Relaxed structures: Fm-3m NdSe(100) on F-43m SiGe(110)

6 cells of NdSe(100) on 5 of SiGe(110), with [01-3] along [1-11]; the film is strained by +3.8% and −2.1% in the plane and +0.1% along its normal. The learned potential PET-MAD placed the film on the substrate, for up to three pairs of terminations. DFT then relaxed up to 6 Å on each side of the interface, with the rest of the substrate held and the rest of the film rigid, and the same atoms of each slab alone.

The interface (60 Ge, 10 H, 24 Nd, 24 Se and 60 Si atoms), relaxed in r2SCAN+rVV10:
178
Lattice="-7.8213 5.5305 0 -3.9106 -11.061 0 0 0 50.4" pbc="T T F"
H -3.897 -10.541 7.611
H -5.86 -7.421 7.581
H -7.808 -5.011 7.611
H -3.897 -5.011 7.611
H -9.77 -1.89 7.581
H -5.859 -1.89 7.581
H -1.949 -1.89 7.581
H -7.808 0.519 7.611
H -3.897 0.519 7.611
H -5.859 3.64 7.581
Si -3.903 -9.662 8.818
Ge -5.858 -8.313 8.833
Si -7.814 -4.132 8.818
Si -3.903 -4.132 8.818
Ge -9.769 -2.783 8.833
Ge -5.858 -2.783 8.833
Ge -1.948 -2.783 8.833
Si -7.814 1.399 8.818
Si -3.903 1.399 8.818
Ge -5.858 2.748 8.833
Si -9.771 -6.908 10.752
Si -5.86 -6.908 10.752
Ge -11.725 -5.528 10.753
Ge -7.814 -5.528 10.753
Ge -3.903 -5.528 10.753
Si -9.771 -1.377 10.752
Si -5.86 -1.377 10.752
Si -1.95 -1.377 10.752
Ge -7.814 0.002 10.753
Ge -3.903 0.002 10.753
Si -3.908 -9.677 12.706
Ge -5.862 -8.294 12.708
Si -7.819 -4.147 12.706
Si -3.908 -4.147 12.706
Ge -9.773 -2.764 12.708
Ge -5.862 -2.764 12.708
Ge -1.952 -2.764 12.708
Si -7.819 1.384 12.706
Si -3.908 1.384 12.706
Ge -5.862 2.766 12.708
Si -5.866 -6.913 14.662
Ge -7.821 -5.53 14.662
Ge -3.911 -5.53 14.662
Si -9.777 -1.383 14.662
Si -5.866 -1.383 14.662
Si -1.955 -1.383 14.662
Ge -7.821 0 14.662
Ge -3.911 0 14.662
Ge 0 0 14.662
Si -5.866 4.148 14.662
Si -3.911 -9.678 16.617
Ge -5.866 -8.296 16.617
Si -7.821 -4.148 16.617
Si -3.911 -4.148 16.617
Ge -9.777 -2.765 16.617
Ge -5.866 -2.765 16.617
Ge -1.955 -2.765 16.617
Si -7.821 1.383 16.617
Si -3.911 1.383 16.617
Ge -5.866 2.765 16.617
Si -5.866 -6.913 18.572
Ge -7.821 -5.53 18.572
Ge -3.911 -5.53 18.572
Si -9.777 -1.383 18.572
Si -5.866 -1.383 18.572
Si -1.955 -1.383 18.572
Ge -7.821 0 18.572
Ge -3.911 0 18.572
Ge 0 0 18.572
Si -5.866 4.148 18.572
Si -3.911 -9.678 20.527
Ge -5.866 -8.296 20.527
Si -7.821 -4.148 20.527
Si -3.911 -4.148 20.527
Ge -9.777 -2.765 20.527
Ge -5.866 -2.765 20.527
Ge -1.955 -2.765 20.527
Si -7.821 1.383 20.527
Si -3.911 1.383 20.527
Ge -5.866 2.765 20.527
Si -5.866 -6.913 22.483
Ge -7.821 -5.53 22.483
Ge -3.911 -5.53 22.483
Si -9.777 -1.383 22.483
Si -5.866 -1.383 22.483
Si -1.955 -1.383 22.483
Ge -7.821 0 22.483
Ge -3.911 0 22.483
Ge 0 0 22.483
Si -5.866 4.148 22.483
Si -3.911 -9.678 24.438
Ge -5.866 -8.296 24.438
Si -7.821 -4.148 24.438
Si -3.911 -4.148 24.438
Ge -9.777 -2.765 24.438
Ge -5.866 -2.765 24.438
Ge -1.955 -2.765 24.438
Si -7.821 1.383 24.438
Si -3.911 1.383 24.438
Ge -5.866 2.765 24.438
Si -9.768 -6.908 26.382
Si -5.839 -6.902 26.399
Ge -7.795 -5.521 26.435
Ge -3.896 -5.5 26.423
Si -9.783 -1.408 26.418
Si -5.878 -1.391 26.437
Si -1.957 -1.368 26.368
Ge -7.833 -0.009 26.402
Ge -3.907 -0.006 26.375
Ge -7.811 5.514 26.37
Ge -5.759 -8.319 28.339
Si -7.902 1.405 28.34
Si -3.871 1.437 28.277
Ge -5.876 2.717 28.299
Si -3.86 -9.781 28.364
Si -3.912 -4.09 28.381
Ge -9.76 -2.833 28.367
Ge -1.989 -2.677 28.355
Si -7.776 -4.184 28.453
Ge -5.873 -2.698 28.485
Si -5.789 4.046 30.247
Ge -3.896 0.198 30.258
Si -5.59 -7.024 30.365
Ge -11.663 -5.553 30.407
Ge -7.675 -5.614 30.421
Ge -3.795 -5.345 30.402
Si -9.872 -1.552 30.377
Si -2.013 -1.403 30.408
Si -5.942 -1.167 30.397
Ge -8.049 0.148 30.368
Nd -4.013 -8.891 32.478
Nd -1.881 -3.664 32.476
Nd -7.812 -1.686 32.701
Nd -5.871 -5.457 32.824
Nd -3.936 -0.056 33.058
Nd -5.905 3.988 33.082
Se -6.943 -8.21 33.57
Se -2.917 -6.298 33.631
Se -8.897 -4.335 33.613
Se -4.87 -2.776 33.593
Se -0.991 -0.773 33.623
Se -6.778 1.095 33.578
Se -3.929 -9.081 36.443
Se -5.882 -5.413 36.403
Se -1.951 -3.559 36.44
Se -7.812 -1.706 36.415
Se -3.92 0.119 36.417
Se -5.87 3.825 36.425
Nd -6.844 -8.18 36.475
Nd -2.932 -6.323 36.488
Nd -8.815 -4.459 36.484
Nd -4.886 -2.656 36.478
Nd -0.984 -0.79 36.498
Nd -6.857 1.063 36.479
Se -6.85 -8.164 39.442
Se -2.94 -6.32 39.442
Se -8.806 -4.477 39.442
Se -4.895 -2.633 39.442
Se -0.984 -0.79 39.442
Se -6.85 1.054 39.442
Nd -3.914 -9.088 39.484
Nd -5.87 -5.401 39.484
Nd -1.959 -3.557 39.484
Nd -7.825 -1.714 39.484
Nd -3.914 0.13 39.484
Nd -5.87 3.817 39.484
Nd -6.848 -8.163 42.35
Nd -2.938 -6.319 42.35
Nd -8.804 -4.476 42.35
Nd -4.893 -2.632 42.35
Nd -0.982 -0.789 42.35
Nd -6.848 1.055 42.35
Se -3.915 -9.084 42.666
Se -5.871 -5.397 42.666
Se -1.96 -3.553 42.666
Se -7.826 -1.71 42.666
Se -3.915 0.134 42.666
Se -5.871 3.821 42.666

The strained slab of Fm-3m NdSe(100) alone (24 Nd and 24 Se atoms), relaxed in r2SCAN+rVV10:
48
Lattice="-7.8213 5.5305 0 -3.9106 -11.061 0 0 0 23.04" pbc="T T F"
Se -6.827 -8.164 6.905
Se -2.916 -6.321 6.907
Se -8.783 -4.477 6.906
Se -4.872 -2.634 6.906
Se -0.961 -0.79 6.906
Se -6.827 1.053 6.905
Nd -3.894 -9.086 7.245
Nd -5.85 -5.399 7.245
Nd -1.939 -3.555 7.245
Nd -7.804 -1.712 7.245
Nd -3.895 0.132 7.245
Nd -5.848 3.818 7.245
Nd -6.829 -8.165 9.958
Nd -2.917 -6.322 9.96
Nd -8.783 -4.478 9.959
Nd -4.873 -2.634 9.959
Nd -0.962 -0.791 9.959
Nd -6.827 1.052 9.959
Se -3.895 -9.087 10.11
Se -5.85 -5.4 10.11
Se -1.939 -3.556 10.11
Se -7.806 -1.713 10.11
Se -3.894 0.131 10.11
Se -5.851 3.818 10.11
Se -6.83 -8.165 13.014
Se -2.919 -6.321 13.014
Se -8.785 -4.478 13.014
Se -4.875 -2.634 13.014
Se -0.964 -0.791 13.014
Se -6.83 1.053 13.014
Nd -3.894 -9.089 13.056
Nd -5.849 -5.402 13.056
Nd -1.939 -3.558 13.056
Nd -7.805 -1.715 13.056
Nd -3.894 0.129 13.056
Nd -5.849 3.816 13.056
Nd -6.828 -8.164 15.921
Nd -2.917 -6.32 15.921
Nd -8.784 -4.477 15.921
Nd -4.873 -2.633 15.921
Nd -0.962 -0.79 15.921
Nd -6.828 1.054 15.921
Se -3.895 -9.085 16.238
Se -5.85 -5.398 16.238
Se -1.94 -3.554 16.238
Se -7.806 -1.711 16.238
Se -3.895 0.132 16.238
Se -5.85 3.819 16.238
